Relaxed surfaces of Ca2Ag14Pd3 (R-3m)

Miller indices refer to the conventional cell with roughly a = 9.4 Å, c = 13.9 Å. A slab's termination, or an adsorbate's site, needn't be the most stable one. Unless it was free, the lattice is the bulk crystal's, which may come from another functional.

A (10-11) slab with O added as an adsorbate (56 Ag, 8 Ca, 1 O and 12 Pd atoms), relaxed in RPBE with the first 61 atoms held:
77
Lattice="7.3589 0 0 1.9528 14.5877 0 0 0 29.5073" pbc="T T F"
Pd 1.241 7.561 6.475
Ag 5.725 1.547 7.354
Ag 2.443 5.296 7.358
Ag 6.517 9.041 7.376
Ag 3.285 12.736 7.372
Ag 1.884 10.082 7.65
Ag 2.897 0.56 7.672
Ag 0.992 2.712 7.72
Ag 3.782 7.892 7.705
Ca 6.456 5.667 7.774
Ca 7.234 12.772 7.946
Ag 3.764 3.204 8.714
Ag 4.631 10.589 8.78
Ag 0.109 0.099 9.176
Ag 1.105 7.401 9.264
Pd 4.683 0.8 9.827
Pd 2.345 11.828 9.827
Ag 6.422 3.051 9.853
Pd 1.493 4.48 9.85
Ag 3.926 5.895 9.856
Pd 5.604 8.138 9.852
Ag 7.353 10.321 9.915
Ag 4.776 13.278 9.906
Ag 1.963 1.7 10.623
Ag 2.938 9.036 10.658
Ag 6.604 5.753 11.013
Ag 7.507 13.036 11.104
Ag 6.402 1.135 12.048
Ag 1.985 6.21 12.035
Ag 7.401 8.388 12.058
Ag 2.903 13.495 12.075
Ca 4.043 3.553 12.279
Ca 5.045 10.831 12.301
Ag 3.701 0.089 12.393
Ag 0.549 3.686 12.389
Ag 4.712 7.315 12.395
Ag 1.515 10.963 12.399
Pd 1.44 1.288 13.504
Pd 2.465 8.569 13.503
Ag 6.553 2.542 14.612
Ag 3.356 6.171 14.618
Ag 7.563 9.768 14.614
Ag 4.343 13.482 14.608
Ca 7.222 6.305 14.729
Ca 8.172 13.614 14.707
Ag 3.864 1.469 14.949
Ag 2.956 10.949 14.932
Ag 1.92 3.647 14.972
Ag 4.862 8.722 14.96
Ag 5.71 11.408 15.904
Ag 4.66 4.104 15.994
Ag 0.967 0.822 16.35
Ag 1.942 8.157 16.385
Ag 8.441 11.167 17.101
Ag 5.864 14.124 17.092
Pd 5.661 1.719 17.155
Ag 7.339 3.962 17.151
Pd 2.413 5.377 17.157
Ag 4.842 6.806 17.154
Pd 6.582 9.057 17.181
Pd 3.513 12.617 17.18
Ag 2.801 2.465 17.756
Ag 3.775 9.771 17.837
Ag 8.585 13.871 18.229
Ag 7.492 6.662 18.275
Ca 4.81 4.242 19.243
Ag 7.465 1.986 19.318
Ag 2.926 7.141 19.258
Ag 3.97 14.413 19.329
Ag 8.503 9.324 19.351
Ca 6.058 11.648 19.384
Ag 4.745 0.85 19.63
Ag 1.44 4.578 19.647
Ag 2.622 11.788 19.647
Ag 5.482 8.29 19.695
O 6.7 9.969 20.432
Pd 2.657 2.322 20.538

A (10-11) slab with O added as an adsorbate (56 Ag, 8 Ca, 1 O and 12 Pd atoms), relaxed in RPBE with the first 61 atoms held:
77
Lattice="7.3589 0 0 1.9528 14.5877 0 0 0 29.5073" pbc="T T F"
Pd 1.241 7.561 6.475
Ag 5.725 1.547 7.354
Ag 2.443 5.296 7.358
Ag 6.517 9.041 7.376
Ag 3.285 12.736 7.372
Ag 1.884 10.082 7.65
Ag 2.897 0.56 7.672
Ag 0.992 2.712 7.72
Ag 3.782 7.892 7.705
Ca 6.456 5.667 7.774
Ca 7.234 12.772 7.946
Ag 3.764 3.204 8.714
Ag 4.631 10.589 8.78
Ag 0.109 0.099 9.176
Ag 1.105 7.401 9.264
Pd 4.683 0.8 9.827
Pd 2.345 11.828 9.827
Ag 6.422 3.051 9.853
Pd 1.493 4.48 9.85
Ag 3.926 5.895 9.856
Pd 5.604 8.138 9.852
Ag 7.353 10.321 9.915
Ag 4.776 13.278 9.906
Ag 1.963 1.7 10.623
Ag 2.938 9.036 10.658
Ag 6.604 5.753 11.013
Ag 7.507 13.036 11.104
Ag 6.402 1.135 12.048
Ag 1.985 6.21 12.035
Ag 7.401 8.388 12.058
Ag 2.903 13.495 12.075
Ca 4.043 3.553 12.279
Ca 5.045 10.831 12.301
Ag 3.701 0.089 12.393
Ag 0.549 3.686 12.389
Ag 4.712 7.315 12.395
Ag 1.515 10.963 12.399
Pd 1.44 1.288 13.504
Pd 2.465 8.569 13.503
Ag 6.553 2.542 14.612
Ag 3.356 6.171 14.618
Ag 7.563 9.768 14.614
Ag 4.343 13.482 14.608
Ca 7.222 6.305 14.729
Ca 8.172 13.614 14.707
Ag 3.864 1.469 14.949
Ag 2.956 10.949 14.932
Ag 1.92 3.647 14.972
Ag 4.862 8.722 14.96
Ag 5.71 11.408 15.904
Ag 4.66 4.104 15.994
Ag 0.967 0.822 16.35
Ag 1.942 8.157 16.385
Ag 8.441 11.167 17.101
Ag 5.864 14.124 17.092
Pd 5.661 1.719 17.155
Ag 7.339 3.962 17.151
Pd 2.413 5.377 17.157
Ag 4.842 6.806 17.154
Pd 6.582 9.057 17.181
Pd 3.513 12.617 17.18
Ag 2.794 2.463 17.757
Ag 3.813 9.838 17.887
Ag 8.586 13.903 18.164
Ag 7.503 6.653 18.28
Ca 4.808 4.212 19.243
Ag 7.47 1.979 19.317
Ag 2.864 7.164 19.256
Ag 3.962 14.385 19.326
Ag 8.287 9.209 19.449
Ca 6.124 11.726 19.45
Ag 4.746 0.849 19.624
Ag 5.476 8.19 19.626
Ag 1.452 4.565 19.652
Ag 2.44 11.848 19.688
O 7.851 11.113 20.432
Pd 2.651 2.301 20.542

A (10-11) slab with O added as an adsorbate (56 Ag, 8 Ca, 1 O and 12 Pd atoms), relaxed in RPBE with the first 61 atoms held:
77
Lattice="7.3589 0 0 1.9528 14.5877 0 0 0 29.5073" pbc="T T F"
Pd 1.241 7.561 6.475
Ag 5.725 1.547 7.354
Ag 2.443 5.296 7.358
Ag 6.517 9.041 7.376
Ag 3.285 12.736 7.372
Ag 1.884 10.082 7.65
Ag 2.897 0.56 7.672
Ag 0.992 2.712 7.72
Ag 3.782 7.892 7.705
Ca 6.456 5.667 7.774
Ca 7.234 12.772 7.946
Ag 3.764 3.204 8.714
Ag 4.631 10.589 8.78
Ag 0.109 0.099 9.176
Ag 1.105 7.401 9.264
Pd 4.683 0.8 9.827
Pd 2.345 11.828 9.827
Ag 6.422 3.051 9.853
Pd 1.493 4.48 9.85
Ag 3.926 5.895 9.856
Pd 5.604 8.138 9.852
Ag 7.353 10.321 9.915
Ag 4.776 13.278 9.906
Ag 1.963 1.7 10.623
Ag 2.938 9.036 10.658
Ag 6.604 5.753 11.013
Ag 7.507 13.036 11.104
Ag 6.402 1.135 12.048
Ag 1.985 6.21 12.035
Ag 7.401 8.388 12.058
Ag 2.903 13.495 12.075
Ca 4.043 3.553 12.279
Ca 5.045 10.831 12.301
Ag 3.701 0.089 12.393
Ag 0.549 3.686 12.389
Ag 4.712 7.315 12.395
Ag 1.515 10.963 12.399
Pd 1.44 1.288 13.504
Pd 2.465 8.569 13.503
Ag 6.553 2.542 14.612
Ag 3.356 6.171 14.618
Ag 7.563 9.768 14.614
Ag 4.343 13.482 14.608
Ca 7.222 6.305 14.729
Ca 8.172 13.614 14.707
Ag 3.864 1.469 14.949
Ag 2.956 10.949 14.932
Ag 1.92 3.647 14.972
Ag 4.862 8.722 14.96
Ag 5.71 11.408 15.904
Ag 4.66 4.104 15.994
Ag 0.967 0.822 16.35
Ag 1.942 8.157 16.385
Ag 8.441 11.167 17.101
Ag 5.864 14.124 17.092
Pd 5.661 1.719 17.155
Ag 7.339 3.962 17.151
Pd 2.413 5.377 17.157
Ag 4.842 6.806 17.154
Pd 6.582 9.057 17.181
Pd 3.513 12.617 17.18
Ag 3.827 9.776 17.714
Ag 2.798 2.468 17.759
Ag 8.601 13.829 18.296
Ag 7.448 6.653 18.361
Ag 7.453 1.978 19.328
Ca 4.822 4.215 19.25
Ag 2.9 7.065 19.305
Ag 8.404 9.253 19.274
Ca 6.008 11.686 19.347
Ag 3.962 14.436 19.291
Ag 4.743 0.839 19.628
Ag 1.439 4.545 19.648
Ag 5.486 8.368 19.682
Ag 2.651 11.654 19.665
O 4.538 10.413 20.081
Pd 2.657 2.306 20.551

A (10-11) slab with CO added as an adsorbate (56 Ag, 1 C, 8 Ca, 1 O and 12 Pd atoms), relaxed in RPBE with the first 61 atoms held:
78
Lattice="7.3589 0 0 1.9528 14.5877 0 0 0 29.5073" pbc="T T F"
Pd 1.241 7.561 6.475
Ag 5.725 1.547 7.354
Ag 2.443 5.296 7.358
Ag 6.517 9.041 7.376
Ag 3.285 12.736 7.372
Ag 1.884 10.082 7.65
Ag 2.897 0.56 7.672
Ag 0.992 2.712 7.72
Ag 3.782 7.892 7.705
Ca 6.456 5.667 7.774
Ca 7.234 12.772 7.946
Ag 3.764 3.204 8.714
Ag 4.631 10.589 8.78
Ag 0.109 0.099 9.176
Ag 1.105 7.401 9.264
Pd 4.683 0.8 9.827
Pd 2.345 11.828 9.827
Ag 6.422 3.051 9.853
Pd 1.493 4.48 9.85
Ag 3.926 5.895 9.856
Pd 5.604 8.138 9.852
Ag 7.353 10.321 9.915
Ag 4.776 13.278 9.906
Ag 1.963 1.7 10.623
Ag 2.938 9.036 10.658
Ag 6.604 5.753 11.013
Ag 7.507 13.036 11.104
Ag 6.402 1.135 12.048
Ag 1.985 6.21 12.035
Ag 7.401 8.388 12.058
Ag 2.903 13.495 12.075
Ca 4.043 3.553 12.279
Ca 5.045 10.831 12.301
Ag 3.701 0.089 12.393
Ag 0.549 3.686 12.389
Ag 4.712 7.315 12.395
Ag 1.515 10.963 12.399
Pd 1.44 1.288 13.504
Pd 2.465 8.569 13.503
Ag 6.553 2.542 14.612
Ag 3.356 6.171 14.618
Ag 7.563 9.768 14.614
Ag 4.343 13.482 14.608
Ca 7.222 6.305 14.729
Ca 8.172 13.614 14.707
Ag 3.864 1.469 14.949
Ag 2.956 10.949 14.932
Ag 1.92 3.647 14.972
Ag 4.862 8.722 14.96
Ag 5.71 11.408 15.904
Ag 4.66 4.104 15.994
Ag 0.967 0.822 16.35
Ag 1.942 8.157 16.385
Ag 8.441 11.167 17.101
Ag 5.864 14.124 17.092
Pd 5.661 1.719 17.155
Ag 7.339 3.962 17.151
Pd 2.413 5.377 17.157
Ag 4.842 6.806 17.154
Pd 6.582 9.057 17.181
Pd 3.513 12.617 17.18
Ag 2.797 2.44 17.827
Ag 3.79 9.758 17.855
Ag 8.588 13.855 18.23
Ag 7.5 6.656 18.295
Ca 5.984 11.67 19.065
Ca 4.843 4.232 19.24
Ag 7.518 1.968 19.281
Ag 2.912 7.15 19.286
Ag 8.367 9.3 19.341
Ag 3.982 14.396 19.336
Ag 4.759 0.811 19.633
Ag 1.45 4.564 19.649
Ag 2.565 11.72 19.637
Ag 5.542 8.295 19.654
Pd 2.729 2.352 20.676
C 3.238 2.759 22.465
O 3.54 3 23.558

A (0001) slab (28 Ag, 4 Ca and 6 Pd atoms), relaxed in RPBE with the first 18 atoms held:
38
Lattice="9.6921 0 0 -4.8461 8.3936 0 0 0 23.2493" pbc="T T F"
Ag 2.421 1.398 9.806
Ag 7.272 1.398 9.806
Ag 4.846 5.599 9.806
Pd 4.846 0 10.005
Pd -2.423 4.197 10.005
Pd 2.423 4.197 10.005
Ag 0 2.795 10.204
Ag -2.425 6.996 10.204
Ag 2.425 6.996 10.204
Ag 4.846 2.798 10.96
Ca 0 5.596 12.289
Ag 3.387 0.271 12.394
Ag 6.305 0.271 12.394
Ag 1.928 2.798 12.394
Ag 7.764 2.798 12.394
Ag 3.387 5.325 12.394
Ag 6.305 5.325 12.394
Ca 0 0 12.499
Ag -1.455 3.044 7.629
Ag 1.455 3.044 7.629
Ag -2.937 5.611 7.629
Ag 2.937 5.611 7.629
Ag -1.482 8.131 7.629
Ag 1.482 8.131 7.629
Ca 4.846 2.798 8.009
Ca 0 0 8.195
Ag 0 5.596 8.823
Ag 4.846 2.798 13.973
Ag 0 2.785 14.578
Ag -2.434 7.001 14.578
Ag 2.434 7.001 14.578
Pd 2.355 1.36 14.742
Pd 7.337 1.36 14.742
Pd 4.846 5.675 14.742
Ag 4.846 0.024 14.87
Ag 2.444 4.185 14.87
Ag 7.249 4.185 14.87
Ag 0 0 15.586

A (0001) slab (28 Ag, 4 Ca and 6 Pd atoms), relaxed in RPBE with the first 20 atoms held:
38
Lattice="9.6921 0 0 -4.8461 8.3936 0 0 0 23.2493" pbc="T T F"
Ag -1.455 3.044 6.379
Ag 1.455 3.044 6.379
Ag -2.937 5.611 6.379
Ag 2.937 5.611 6.379
Ag -1.482 8.131 6.379
Ag 1.482 8.131 6.379
Ca 4.846 2.798 6.759
Ca 0 0 6.945
Ag 0 5.596 7.573
Ag 2.421 1.398 8.556
Ag 7.272 1.398 8.556
Ag 4.846 5.599 8.556
Pd 4.846 0 8.755
Pd -2.423 4.197 8.755
Pd 2.423 4.197 8.755
Ag 0 2.795 8.954
Ag -2.425 6.996 8.954
Ag 2.425 6.996 8.954
Ag 4.846 2.798 9.71
Ca 0 5.596 11.039
Ag 3.389 0.282 11.124
Ag 6.303 0.282 11.124
Ag 1.939 2.794 11.124
Ag 7.754 2.794 11.124
Ag 3.396 5.318 11.124
Ag 6.296 5.318 11.124
Ca 0 0 11.334
Ag 4.846 2.798 12.716
Ag 0 2.788 13.316
Ag -2.432 7 13.316
Ag 2.432 7 13.316
Pd 2.348 1.356 13.481
Pd 7.344 1.356 13.481
Pd 4.846 5.682 13.481
Ag 4.846 0.025 13.6
Ag 2.445 4.184 13.6
Ag 7.248 4.184 13.6
Ag 0 0 14.382

A (0001) slab (28 Ag, 4 Ca and 6 Pd atoms), relaxed in RPBE with the first 20 atoms held:
38
Lattice="9.6921 0 0 -4.8461 8.3936 0 0 0 23.2493" pbc="T T F"
Ag 0 0 6.414
Ag 4.846 0.024 7.129
Ag 2.444 4.185 7.129
Ag 7.249 4.185 7.129
Pd 2.355 1.36 7.258
Pd 7.337 1.36 7.258
Pd 4.846 5.675 7.258
Ag 0 2.785 7.421
Ag -2.434 7.001 7.421
Ag 2.434 7.001 7.421
Ag 4.846 2.798 8.026
Ca 0 0 9.5
Ag 3.387 0.271 9.605
Ag 6.305 0.271 9.605
Ag 1.928 2.798 9.605
Ag 7.764 2.798 9.605
Ag 3.387 5.325 9.605
Ag 6.305 5.325 9.605
Ca 0 5.596 9.71
Ag 4.846 2.798 11.039
Ag 0 2.817 11.792
Ag -2.406 6.985 11.792
Ag 2.406 6.985 11.792
Pd 4.846 0 12.033
Pd -2.423 4.197 12.033
Pd 2.423 4.197 12.033
Ag 2.419 1.397 12.139
Ag 7.273 1.397 12.139
Ag 4.846 5.6 12.139
Ag 0 5.596 13.196
Ca 0 0 13.778
Ca 4.846 2.798 13.982
Ag -1.462 3.012 14.375
Ag 1.462 3.012 14.375
Ag -2.969 5.621 14.375
Ag 2.969 5.621 14.375
Ag -1.507 8.154 14.375
Ag 1.507 8.154 14.375

A (0001) slab with O added as an adsorbate (28 Ag, 4 Ca, 1 O and 6 Pd atoms), relaxed in RPBE with the first 20 atoms held:
39
Lattice="9.6921 0 0 -4.8461 8.3936 0 0 0 23.2493" pbc="T T F"
Ag 0 0 6.414
Ag 4.846 0.024 7.129
Ag 2.444 4.185 7.129
Ag 7.249 4.185 7.129
Pd 2.355 1.36 7.258
Pd 7.337 1.36 7.258
Pd 4.846 5.675 7.258
Ag 0 2.785 7.421
Ag -2.434 7.001 7.421
Ag 2.434 7.001 7.421
Ag 4.846 2.798 8.026
Ca 0 0 9.5
Ag 3.387 0.271 9.605
Ag 6.305 0.271 9.605
Ag 1.928 2.798 9.605
Ag 7.764 2.798 9.605
Ag 3.387 5.325 9.605
Ag 6.305 5.325 9.605
Ca 0 5.596 9.71
Ag 4.846 2.798 11.039
Ag 0 2.85 11.762
Ag -2.377 6.994 11.807
Ag 2.377 6.994 11.807
Ag 4.846 5.695 11.972
Pd 0 8.368 12.039
Ag 2.417 1.408 12.08
Ag 7.275 1.408 12.08
Pd -2.426 4.216 12.053
Pd 2.426 4.216 12.053
Ag 0 5.55 13.131
Ca 4.846 3.644 14.276
Ca 4.846 7.789 14.342
Ag 3.325 0.099 14.417
Ag 6.367 0.099 14.417
Ag -1.479 2.818 14.364
Ag 1.479 2.818 14.364
Ag -2.444 5.688 14.475
Ag 2.444 5.688 14.475
O 4.846 5.723 14.916

A (0001) slab (28 Ag, 4 Ca and 6 Pd atoms), relaxed in RPBE with the first 20 atoms held:
38
Lattice="9.6921 0 0 -4.8461 8.3936 0 0 0 23.2493" pbc="T T F"
Ag 0 0 6.414
Ag 4.846 0.024 7.129
Ag 2.444 4.185 7.129
Ag 7.249 4.185 7.129
Pd 2.355 1.36 7.258
Pd 7.337 1.36 7.258
Pd 4.846 5.675 7.258
Ag 0 2.785 7.421
Ag -2.434 7.001 7.421
Ag 2.434 7.001 7.421
Ag 4.846 2.798 8.026
Ca 0 0 9.5
Ag 3.387 0.271 9.605
Ag 6.305 0.271 9.605
Ag 1.928 2.798 9.605
Ag 7.764 2.798 9.605
Ag 3.387 5.325 9.605
Ag 6.305 5.325 9.605
Ca 0 5.596 9.71
Ag 4.846 2.798 11.039
Ag 0 2.819 11.787
Ag -2.404 6.982 11.787
Ag 2.404 6.982 11.787
Pd 4.846 0.001 12.044
Pd 2.424 4.195 12.044
Pd 7.268 4.195 12.044
Ag 2.409 1.39 12.146
Ag 7.283 1.39 12.146
Ag 4.846 5.609 12.147
Ag 0 5.594 13.254
Ca 4.846 8.391 13.868
Ca 4.846 2.791 13.988
Ag -1.455 3.004 14.393
Ag 1.455 3.004 14.393
Ag -2.971 5.628 14.393
Ag 2.971 5.628 14.393
Ag -1.516 8.148 14.393
Ag 1.516 8.148 14.393

A (0001) slab with CO added as an adsorbate (28 Ag, 1 C, 4 Ca, 1 O and 6 Pd atoms), relaxed in RPBE with the first 20 atoms held:
40
Lattice="9.6921 0 0 -4.8461 8.3936 0 0 0 23.2493" pbc="T T F"
Ag -1.455 3.044 6.379
Ag 1.455 3.044 6.379
Ag -2.937 5.611 6.379
Ag 2.937 5.611 6.379
Ag -1.482 8.131 6.379
Ag 1.482 8.131 6.379
Ca 4.846 2.798 6.759
Ca 0 0 6.945
Ag 0 5.596 7.573
Ag 2.421 1.398 8.556
Ag 7.272 1.398 8.556
Ag 4.846 5.599 8.556
Pd 4.846 0 8.755
Pd -2.423 4.197 8.755
Pd 2.423 4.197 8.755
Ag 0 2.795 8.954
Ag -2.425 6.996 8.954
Ag 2.425 6.996 8.954
Ag 4.846 2.798 9.71
Ca 0 5.596 11.039
Ag 6.296 0.296 11.119
Ag 7.759 2.801 11.124
Ag 3.404 5.305 11.119
Ag 6.305 5.319 11.124
Ag 3.373 0.327 11.166
Ag 1.968 2.759 11.166
Ca 4.82 8.379 11.261
Ag 4.902 2.831 12.72
Ag 0.042 2.783 13.3
Ag -2.416 7.04 13.3
Ag 2.471 7.023 13.285
Pd 7.372 1.377 13.479
Pd 4.878 5.697 13.479
Ag 4.901 0.004 13.615
Ag -2.384 4.22 13.613
Ag 2.454 4.243 13.615
Pd 2.477 1.43 13.778
Ag 0.007 0.005 14.347
C 2.745 1.588 15.675
O 2.874 1.67 16.821

A (0001) slab with CO added as an adsorbate (28 Ag, 1 C, 4 Ca, 1 O and 6 Pd atoms), relaxed in RPBE with the first 20 atoms held:
40
Lattice="9.6921 0 0 -4.8461 8.3936 0 0 0 23.2493" pbc="T T F"
Ag 0 0 6.414
Ag 4.846 0.024 7.129
Ag 2.444 4.185 7.129
Ag 7.249 4.185 7.129
Pd 2.355 1.36 7.258
Pd 7.337 1.36 7.258
Pd 4.846 5.675 7.258
Ag 0 2.785 7.421
Ag -2.434 7.001 7.421
Ag 2.434 7.001 7.421
Ag 4.846 2.798 8.026
Ca 0 0 9.5
Ag 3.387 0.271 9.605
Ag 6.305 0.271 9.605
Ag 1.928 2.798 9.605
Ag 7.764 2.798 9.605
Ag 3.387 5.325 9.605
Ag 6.305 5.325 9.605
Ca 0 5.596 9.71
Ag 4.846 2.798 11.039
Ag 0 2.809 11.791
Ag -2.413 6.989 11.791
Ag 2.413 6.989 11.791
Pd -2.421 4.198 12.031
Pd 2.42 4.198 12.031
Pd 0 8.39 12.03
Ag 2.413 1.393 12.157
Ag 7.278 1.393 12.158
Ag 4.846 5.607 12.157
Ag -0.001 5.595 13.231
Ca -0.001 0.002 13.895
Ca 4.847 2.798 13.993
Ag -1.455 3.037 14.389
Ag 1.456 3.034 14.389
Ag -2.949 5.617 14.389
Ag 2.947 5.615 14.389
Ag -1.492 8.137 14.389
Ag 1.488 8.134 14.389
C -0.007 0.089 16.528
O -0.009 0.129 17.674
